Relaxed structures: P63/mmc Ta4AlC3(0001) on F-43m ZnS(100)

10 cells of Ta4AlC3(0001) on 6 of ZnS(100), with [1-100] along [001]; the film is strained by +3.3% and −0.6% in the plane and −1.1% along its normal. The learned potential PET-MAD placed the film on the substrate, for up to three pairs of terminations. DFT then relaxed up to 6 Å on each side of the interface, with the rest of the substrate held and the rest of the film rigid, and the same atoms of each slab alone.

The interface (10 Al, 30 C, 42 S, 40 Ta and 42 Zn atoms), relaxed in r2SCAN+rVV10:
164
Lattice="3.7975 3.7975 0 -11.3925 11.3925 0 0 0 43.2" pbc="T T F"
S -0.004 1.899 6.661
S -3.802 5.696 6.661
S -7.599 9.494 6.661
Zn -0.004 0.452 8.271
Zn -0.002 3.349 8.269
Zn -3.801 4.25 8.271
Zn -3.8 7.146 8.269
Zn -7.599 8.047 8.271
Zn -7.597 10.944 8.269
S -1.901 3.8 9.532
S 1.893 3.801 9.534
S -5.699 7.598 9.532
S -1.905 7.598 9.534
S -9.496 11.395 9.532
S -5.702 11.396 9.534
Zn -1.876 5.699 10.886
Zn 1.87 5.699 10.888
Zn -5.673 9.497 10.886
Zn -1.927 9.497 10.888
Zn -9.471 13.294 10.886
Zn -5.725 13.294 10.888
S -0.003 1.899 12.214
S -3.8 5.696 12.214
S -0.003 5.697 12.243
S -7.598 9.494 12.214
S -3.8 9.494 12.243
S -7.598 13.292 12.243
Zn 0 0 13.569
Zn -3.797 3.797 13.569
Zn 0 3.797 13.569
Zn -7.595 7.595 13.569
Zn -3.797 7.595 13.569
Zn -7.595 11.393 13.569
S -1.899 3.798 14.912
S 1.899 3.797 14.912
S -5.696 7.595 14.912
S -1.899 7.595 14.912
S -9.494 11.393 14.912
S -5.696 11.393 14.912
Zn -1.899 1.899 16.255
Zn 1.899 1.899 16.255
Zn -5.696 5.696 16.255
Zn -1.899 5.696 16.255
Zn -9.494 9.494 16.255
Zn -5.696 9.494 16.255
S 0 1.899 17.597
S -3.797 5.696 17.597
S 0 5.696 17.597
S -7.595 9.494 17.597
S -3.797 9.494 17.597
S -7.595 13.291 17.597
Zn 0 0 18.94
Zn -3.797 3.797 18.94
Zn 0 3.797 18.94
Zn -7.595 7.595 18.94
Zn -3.797 7.595 18.94
Zn -7.595 11.393 18.94
S -1.895 3.884 20.239
S -9.497 11.336 20.227
S 1.895 3.769 20.28
S -5.679 7.606 20.291
S -1.9 7.623 20.331
S -5.7 11.367 20.316
Zn -1.851 1.976 21.477
Zn -9.489 13.183 21.565
Zn -5.718 13.303 21.633
Zn -1.923 5.706 21.681
Zn -5.641 5.761 21.682
Zn -5.676 9.454 21.701
S -0.025 1.792 22.853
S 0.095 5.782 22.859
S -7.657 9.498 23.001
S -3.728 9.537 23.017
S -7.645 13.226 22.954
S -3.777 5.631 23.145
Zn 0.563 3.752 23.921
Zn 3.093 3.694 24.261
Zn -3.293 7.571 24.414
Zn -7.297 11.384 24.444
Zn -4.29 11.405 24.468
Zn -0.2 7.373 24.568
S -9.78 11.344 25.146
S -1.34 4.093 25.174
S -5.659 8.497 25.209
Ta -0.102 0.475 26.937
Ta 0.633 3.594 26.882
Ta -4.734 5.058 26.934
Ta -1.64 5.88 26.881
Ta -9.281 9.633 26.903
Ta -6.147 10.398 26.864
Ta -8.514 12.624 26.881
Ta -2.396 2.85 26.959
Ta -6.925 7.403 26.993
Ta -3.97 8.136 26.995
C -0.62 2.297 28.056
C 2.404 3.036 28.07
C -2.943 4.588 28.064
C 0.094 5.314 28.062
C -5.182 6.843 28.128
C -2.145 7.638 28.119
C -7.483 9.146 28.064
C -4.449 9.887 28.111
C -9.749 11.399 28.125
C -6.738 12.175 28.075
Ta 1.128 1.803 29.342
Ta 1.87 4.825 29.331
Ta -3.42 6.327 29.349
Ta -7.977 10.879 29.334
Ta -1.171 4.064 29.353
Ta -0.389 7.083 29.361
Ta -5.728 8.621 29.394
Ta -2.67 9.4 29.375
Ta -4.961 11.64 29.351
Ta -7.245 13.934 29.369
C -0.15 0.509 30.679
C -2.425 2.784 30.692
C 0.608 3.553 30.676
C -4.704 5.062 30.689
C -1.665 5.825 30.686
C -6.996 7.351 30.707
C -3.954 8.104 30.692
C -9.269 9.627 30.681
C -6.229 10.392 30.688
C -8.512 12.658 30.679
Ta -0.667 2.276 31.998
Ta 2.371 3.035 31.998
Ta -2.945 4.554 31.998
Ta 0.093 5.314 31.998
Ta -5.224 6.833 31.998
Ta -2.186 7.592 31.998
Ta -7.502 9.111 31.998
Ta -4.464 9.871 31.998
Ta -9.781 11.39 31.998
Ta -6.743 12.149 31.998
C 1.1 1.764 33.273
C -1.178 4.043 33.273
C 1.86 4.802 33.273
C -3.457 6.321 33.273
C -0.419 7.081 33.273
C -5.735 8.6 33.273
C -2.697 9.359 33.273
C -8.014 10.878 33.273
C -4.976 11.638 33.273
C -7.254 13.916 33.273
Ta -0.173 0.492 34.445
Ta -2.452 2.77 34.445
Ta 0.586 3.53 34.445
Ta -4.73 5.049 34.445
Ta -1.692 5.808 34.445
Ta -7.009 7.327 34.445
Ta -3.971 8.087 34.445
Ta -9.287 9.606 34.445
Ta -6.249 10.365 34.445
Ta -8.528 12.644 34.445
Al -0.685 2.253 36.618
Al 2.353 3.013 36.618
Al -2.964 4.532 36.618
Al 0.074 5.291 36.618
Al -5.242 6.81 36.618
Al -2.204 7.57 36.618
Al -7.521 9.089 36.618
Al -4.483 9.848 36.618
Al -9.799 11.367 36.618
Al -6.761 12.127 36.618

The strained slab of P63/mmc Ta4AlC3(0001) alone (10 Al, 30 C and 40 Ta atoms), relaxed in r2SCAN+rVV10:
80
Lattice="3.7975 3.7975 0 -11.3925 11.3925 0 0 0 23.04" pbc="T T F"
Ta -0.097 0.535 6.679
Ta -2.376 2.814 6.679
Ta 0.662 3.573 6.679
Ta -4.654 5.092 6.679
Ta -1.616 5.852 6.679
Ta -6.933 7.371 6.679
Ta -3.895 8.13 6.679
Ta -9.211 9.649 6.679
Ta -6.173 10.409 6.679
Ta -8.452 12.687 6.679
C -0.613 2.297 7.817
C 2.425 3.057 7.817
C -2.892 4.576 7.817
C 0.146 5.335 7.817
C -5.17 6.854 7.817
C -2.132 7.614 7.817
C -7.449 9.133 7.817
C -4.411 9.893 7.817
C -9.727 11.412 7.817
C -6.689 12.171 7.817
Ta 1.152 1.784 9.108
Ta -1.127 4.062 9.108
Ta 1.911 4.822 9.108
Ta -3.405 6.341 9.108
Ta -0.367 7.1 9.108
Ta -5.684 8.619 9.108
Ta -2.646 9.379 9.108
Ta -7.962 10.898 9.108
Ta -4.924 11.657 9.108
Ta -7.203 13.936 9.108
C -0.123 0.509 10.439
C -2.401 2.788 10.439
C 0.637 3.548 10.439
C -4.68 5.066 10.439
C -1.642 5.826 10.439
C -6.958 7.345 10.439
C -3.92 8.105 10.439
C -9.237 9.623 10.439
C -6.199 10.383 10.439
C -8.477 12.662 10.439
Ta -0.639 2.272 11.74
Ta 2.399 3.031 11.74
Ta -2.918 4.55 11.74
Ta 0.12 5.309 11.74
Ta -5.196 6.829 11.74
Ta -2.158 7.588 11.74
Ta -7.475 9.107 11.74
Ta -4.437 9.867 11.74
Ta -9.753 11.386 11.74
Ta -6.715 12.145 11.74
C 1.128 1.76 13.014
C -1.151 4.039 13.014
C 1.887 4.798 13.014
C -3.429 6.317 13.014
C -0.391 7.077 13.014
C -5.708 8.596 13.014
C -2.67 9.355 13.014
C -7.986 10.874 13.014
C -4.948 11.634 13.014
C -7.227 13.912 13.014
Ta -0.146 0.488 14.187
Ta -2.424 2.766 14.187
Ta 0.614 3.526 14.187
Ta -4.703 5.045 14.187
Ta -1.665 5.804 14.187
Ta -6.981 7.323 14.187
Ta -3.943 8.083 14.187
Ta -9.26 9.602 14.187
Ta -6.222 10.361 14.187
Ta -8.5 12.64 14.187
Al -0.658 2.249 16.36
Al 2.38 3.009 16.36
Al -2.936 4.527 16.36
Al 0.102 5.287 16.36
Al -5.215 6.806 16.36
Al -2.177 7.566 16.36
Al -7.493 9.085 16.36
Al -4.455 9.844 16.36
Al -9.772 11.363 16.36
Al -6.734 12.123 16.36

The interface (10 Al, 30 C, 42 S, 40 Ta and 42 Zn atoms), relaxed in r2SCAN+rVV10:
164
Lattice="3.7975 3.7975 0 -11.3925 11.3925 0 0 0 43.2" pbc="T T F"
Zn 1.893 1.901 7.405
Zn -1.904 5.698 7.405
Zn -5.702 9.496 7.405
S -0.214 1.901 7.605
S -4.012 5.699 7.605
S 0.205 5.699 7.601
S -7.809 9.496 7.605
S -3.593 9.496 7.601
S -7.39 13.294 7.601
Zn -0.002 0.001 8.992
Zn -3.799 3.799 8.992
Zn -0.002 3.801 8.991
Zn -7.597 7.596 8.992
Zn -3.8 7.598 8.991
Zn -7.597 11.396 8.991
S -1.901 3.815 10.344
S 1.896 3.783 10.342
S -5.698 7.613 10.344
S -1.901 7.58 10.342
S -9.496 11.41 10.344
S -5.699 11.378 10.342
Zn -1.898 1.899 11.682
Zn 1.899 1.901 11.703
Zn -5.696 5.696 11.682
Zn -1.898 5.698 11.703
Zn -9.493 9.494 11.682
Zn -5.696 9.496 11.703
S 0 1.899 13.025
S -3.797 5.696 13.025
S 0 5.696 13.025
S -7.595 9.494 13.025
S -3.797 9.494 13.025
S -7.595 13.291 13.025
Zn 0 0 14.368
Zn -3.797 3.797 14.368
Zn 0 3.797 14.368
Zn -7.595 7.595 14.368
Zn -3.797 7.595 14.368
Zn -7.595 11.393 14.368
S -1.899 3.798 15.711
S 1.899 3.797 15.711
S -5.696 7.595 15.711
S -1.899 7.595 15.711
S -9.494 11.393 15.711
S -5.696 11.393 15.711
Zn -1.899 1.899 17.053
Zn 1.899 1.899 17.053
Zn -5.696 5.696 17.053
Zn -1.899 5.696 17.053
Zn -9.494 9.494 17.053
Zn -5.696 9.494 17.053
S 0 1.899 18.396
S -3.797 5.696 18.396
S 0 5.696 18.396
S -7.595 9.494 18.396
S -3.797 9.494 18.396
S -7.595 13.291 18.396
Zn 3.705 3.786 19.675
Zn -7.502 7.601 19.716
Zn -7.746 11.376 19.699
Zn -3.744 3.802 19.788
Zn -0.013 3.827 19.764
Zn -3.706 7.593 19.781
S -5.733 11.409 20.816
S -9.648 11.342 21.044
S 1.893 3.79 21.091
S -1.864 3.872 21.199
S -5.625 7.566 21.159
S -1.812 7.614 21.219
Zn -1.151 1.837 22.266
Zn -5.748 9.684 22.266
Zn -6.258 13.23 22.252
Zn 1.41 1.837 22.484
Zn -5.444 5.689 22.613
Zn -1.716 5.739 22.664
S -8.03 12.564 23.653
S -4.844 12.331 23.79
Zn -7.236 10.459 24.049
Zn -0.093 3.093 24.098
S -3.58 5.887 24.07
Zn -6.376 8.172 24.069
S 0.175 6.332 24.276
S -3.389 9.264 24.295
S 2.734 4.108 24.486
Ta -3.863 4.353 26.126
Ta -3.167 7.456 26.108
Ta -5.415 9.666 26.139
Ta -1.671 2.118 26.16
Ta -0.838 5.16 26.211
Ta -6.2 6.647 26.245
Ta -8.466 8.958 26.201
Ta -10.779 11.256 26.233
Ta -7.744 12.028 26.193
Ta 1.454 2.889 26.277
C -4.42 6.169 27.314
C -1.405 6.927 27.302
C -5.954 11.472 27.314
C 0.112 1.587 27.379
C -2.175 3.899 27.351
C 0.873 4.631 27.372
C -6.692 8.452 27.377
C -3.672 9.177 27.381
C -8.955 10.725 27.36
C -8.188 13.772 27.398
Ta -0.413 3.361 28.606
Ta -2.677 5.654 28.597
Ta 0.37 6.401 28.628
Ta -4.909 7.94 28.631
Ta -1.873 8.657 28.598
Ta -7.192 10.217 28.62
Ta -4.177 10.968 28.616
Ta -9.468 12.473 28.643
Ta -6.446 13.251 28.625
Ta 2.64 4.122 28.656
C -3.926 4.377 29.945
C -1.668 2.102 29.953
C 1.373 2.858 29.966
C -0.897 5.139 29.956
C -6.206 6.646 29.95
C -3.166 7.41 29.953
C -8.477 8.929 29.953
C -5.444 9.687 29.957
C -10.771 11.213 29.958
C -7.722 11.974 29.963
Ta 0.11 1.582 31.264
Ta -2.168 3.861 31.264
Ta 0.87 4.62 31.264
Ta -4.447 6.139 31.264
Ta -1.409 6.899 31.264
Ta -6.725 8.418 31.264
Ta -3.687 9.177 31.264
Ta -9.004 10.696 31.264
Ta -5.966 11.456 31.264
Ta -8.244 13.734 31.264
C -0.401 3.349 32.538
C 2.637 4.109 32.538
C -2.68 5.628 32.538
C 0.358 6.387 32.538
C -4.958 7.906 32.538
C -1.92 8.666 32.538
C -7.237 10.185 32.538
C -4.199 10.944 32.538
C -9.515 12.463 32.538
C -6.477 13.223 32.538
Ta -1.675 2.077 33.71
Ta 1.363 2.836 33.71
Ta -3.953 4.355 33.71
Ta -0.915 5.115 33.71
Ta -6.231 6.634 33.71
Ta -3.193 7.393 33.71
Ta -8.51 8.912 33.71
Ta -5.472 9.672 33.71
Ta -10.789 11.191 33.71
Ta -7.75 11.95 33.71
Al 0.092 1.56 35.884
Al -2.187 3.838 35.884
Al 0.851 4.598 35.884
Al -4.465 6.117 35.884
Al -1.427 6.876 35.884
Al -6.744 8.395 35.884
Al -3.706 9.155 35.884
Al -9.022 10.674 35.884
Al -5.984 11.433 35.884
Al -8.263 13.711 35.884

The interface (10 Al, 30 C, 42 S, 40 Ta and 42 Zn atoms), relaxed in r2SCAN+rVV10:
164
Lattice="3.7975 3.7975 0 -11.3925 11.3925 0 0 0 43.2" pbc="T T F"
S -0.004 1.899 6.73
S -3.802 5.696 6.73
S -7.599 9.494 6.73
Zn -0.004 0.452 8.34
Zn -0.002 3.349 8.338
Zn -3.801 4.25 8.34
Zn -3.8 7.146 8.338
Zn -7.599 8.047 8.34
Zn -7.597 10.944 8.338
S -1.901 3.8 9.601
S 1.893 3.801 9.603
S -5.699 7.598 9.601
S -1.905 7.598 9.603
S -9.496 11.395 9.601
S -5.702 11.396 9.603
Zn -1.876 5.699 10.956
Zn 1.87 5.699 10.957
Zn -5.673 9.497 10.956
Zn -1.927 9.497 10.957
Zn -9.471 13.294 10.956
Zn -5.725 13.294 10.957
S -0.003 1.899 12.283
S -3.8 5.696 12.283
S -0.003 5.697 12.312
S -7.598 9.494 12.283
S -3.8 9.494 12.312
S -7.598 13.292 12.312
Zn 0 0 13.639
Zn -3.797 3.797 13.639
Zn 0 3.797 13.639
Zn -7.595 7.595 13.639
Zn -3.797 7.595 13.639
Zn -7.595 11.393 13.639
S -1.899 3.798 14.981
S 1.899 3.797 14.981
S -5.696 7.595 14.981
S -1.899 7.595 14.981
S -9.494 11.393 14.981
S -5.696 11.393 14.981
Zn -1.899 1.899 16.324
Zn 1.899 1.899 16.324
Zn -5.696 5.696 16.324
Zn -1.899 5.696 16.324
Zn -9.494 9.494 16.324
Zn -5.696 9.494 16.324
S 0 1.899 17.666
S -3.797 5.696 17.666
S 0 5.696 17.666
S -7.595 9.494 17.666
S -3.797 9.494 17.666
S -7.595 13.291 17.666
Zn 0 0 19.009
Zn -3.797 3.797 19.009
Zn 0 3.797 19.009
Zn -7.595 7.595 19.009
Zn -3.797 7.595 19.009
Zn -7.595 11.393 19.009
S -1.904 3.809 20.281
S -5.687 7.587 20.349
S -9.504 11.387 20.341
S 1.897 3.797 20.359
S -1.898 7.584 20.384
S -5.704 11.407 20.382
Zn 1.831 5.762 21.618
Zn -1.919 5.626 21.68
Zn -5.625 5.723 21.73
Zn -9.531 9.533 21.73
Zn -5.686 9.467 21.703
Zn -9.522 13.256 21.683
S -0.084 2.004 22.967
S -0.011 5.668 23.016
S -7.605 9.518 23.032
S -3.767 9.509 23.029
S -3.737 5.548 23.101
S -7.663 13.328 23.088
Zn 0.558 3.817 24.3
Zn 3.264 3.933 24.317
Zn -3.268 7.581 24.308
Zn -3.991 11.415 24.423
Zn -0.512 7.427 24.515
Zn -7.438 11.387 24.465
S -5.459 7.447 25.207
S -9.77 11.574 25.231
S -1.852 4.733 26.269
Al -2.397 7.013 26.723
Al -0.869 0.983 26.88
Al 0.262 3.954 26.867
Al -5.487 5.921 26.949
Al 0.349 6.914 26.87
Al -7.88 7.942 26.899
Al -4.764 8.773 26.949
Al -6.92 11.044 26.915
Al -9.937 10.166 27.028
Al -9.169 13.013 26.971
Ta -1.853 4.667 28.982
Ta 0.393 2.347 29.072
Ta 1.164 5.402 29.073
Ta -4.157 6.969 29.108
Ta -1.128 7.739 29.092
Ta -6.46 9.236 29.084
Ta -3.431 10.012 29.091
Ta -5.702 12.261 29.14
Ta -7.98 14.512 29.081
Ta -8.722 11.475 29.169
C -1.379 2.923 30.249
C -3.613 5.181 30.247
C -0.623 5.929 30.249
C 1.652 3.638 30.286
C -5.931 7.463 30.289
C -2.893 8.237 30.282
C -8.207 9.715 30.319
C -5.182 10.49 30.306
C -10.505 11.994 30.302
C -7.458 12.774 30.319
Ta -0.87 1.13 31.54
Ta -3.139 3.421 31.515
Ta -0.109 4.175 31.533
Ta -5.419 5.689 31.548
Ta -2.373 6.44 31.534
Ta -7.695 7.961 31.558
Ta -4.656 8.726 31.555
Ta -9.993 10.238 31.577
Ta -6.94 10.995 31.576
Ta -9.223 13.285 31.566
C 0.408 2.404 32.87
C -1.871 4.682 32.87
C 1.167 5.441 32.87
C -4.149 6.96 32.87
C -1.111 7.72 32.87
C -6.428 9.239 32.87
C -3.39 9.998 32.87
C -8.706 11.518 32.87
C -5.668 12.277 32.87
C -7.947 14.556 32.87
Ta -1.35 2.925 34.179
Ta 1.688 3.685 34.179
Ta -3.629 5.204 34.179
Ta -0.591 5.963 34.179
Ta -5.907 7.482 34.179
Ta -2.869 8.242 34.179
Ta -8.186 9.761 34.179
Ta -5.148 10.52 34.179
Ta -10.464 12.039 34.179
Ta -7.426 12.799 34.179
C -0.841 1.157 35.451
C -3.12 3.436 35.451
C -0.082 4.196 35.451
C -5.398 5.715 35.451
C -2.36 6.474 35.451
C -7.677 7.993 35.451
C -4.639 8.752 35.451
C -9.955 10.271 35.451
C -6.917 11.031 35.451
C -9.196 13.309 35.451
Ta 0.425 2.429 36.63
Ta -1.853 4.707 36.63
Ta 1.185 5.466 36.63
Ta -4.132 6.986 36.63
Ta -1.094 7.745 36.63
Ta -6.41 9.264 36.63
Ta -3.372 10.024 36.63
Ta -8.689 11.543 36.63
Ta -5.651 12.302 36.63
Ta -7.929 14.581 36.63

The strained slab of P63/mmc Ta4AlC3(0001) alone (10 Al, 30 C and 40 Ta atoms), relaxed in r2SCAN+rVV10:
80
Lattice="3.7975 3.7975 0 -11.3925 11.3925 0 0 0 23.04" pbc="T T F"
Al -0.909 1.151 6.619
Al -3.186 3.432 6.619
Al -0.15 4.191 6.619
Al -5.467 5.71 6.619
Al -2.428 6.467 6.619
Al -7.744 7.988 6.619
Al -4.706 8.747 6.619
Al -10.022 10.268 6.619
Al -6.986 11.025 6.619
Al -9.264 13.304 6.619
Ta 0.361 2.423 8.827
Ta -1.917 4.702 8.828
Ta 1.121 5.461 8.827
Ta -4.195 6.98 8.827
Ta -1.158 7.739 8.827
Ta -6.474 9.259 8.827
Ta -3.436 10.018 8.828
Ta -8.752 11.537 8.828
Ta -5.715 12.297 8.827
Ta -7.993 14.575 8.827
C -1.402 2.938 10.019
C 1.636 3.697 10.02
C -3.681 5.216 10.019
C -0.643 5.976 10.02
C -5.959 7.495 10.019
C -2.921 8.254 10.02
C -8.238 9.773 10.019
C -5.2 10.533 10.02
C -10.516 12.052 10.019
C -7.478 12.811 10.02
Ta -0.892 1.169 11.288
Ta -3.171 3.447 11.288
Ta -0.133 4.207 11.288
Ta -5.449 5.726 11.288
Ta -2.412 6.485 11.288
Ta -7.728 8.004 11.288
Ta -4.69 8.764 11.288
Ta -10.006 10.283 11.288
Ta -6.968 11.042 11.288
Ta -9.247 13.321 11.288
C 0.383 2.444 12.601
C -1.896 4.722 12.601
C 1.142 5.482 12.601
C -4.174 7.001 12.601
C -1.136 7.76 12.601
C -6.453 9.279 12.601
C -3.415 10.039 12.601
C -8.731 11.558 12.601
C -5.693 12.317 12.601
C -7.972 14.596 12.601
Ta -1.375 2.966 13.91
Ta 1.663 3.725 13.91
Ta -3.654 5.244 13.91
Ta -0.616 6.004 13.91
Ta -5.932 7.523 13.91
Ta -2.894 8.282 13.91
Ta -8.211 9.801 13.91
Ta -5.173 10.561 13.91
Ta -10.489 12.08 13.91
Ta -7.451 12.839 13.91
C -0.866 1.198 15.182
C -3.145 3.476 15.182
C -0.107 4.236 15.182
C -5.423 5.755 15.182
C -2.385 6.514 15.182
C -7.702 8.033 15.182
C -4.664 8.793 15.182
C -9.98 10.312 15.182
C -6.942 11.071 15.182
C -9.221 13.35 15.182
Ta 0.4 2.469 16.361
Ta -1.878 4.747 16.361
Ta 1.16 5.507 16.361
Ta -4.157 7.026 16.361
Ta -1.119 7.785 16.361
Ta -6.435 9.304 16.361
Ta -3.397 10.064 16.361
Ta -8.714 11.583 16.361
Ta -5.676 12.342 16.361
Ta -7.954 14.621 16.361
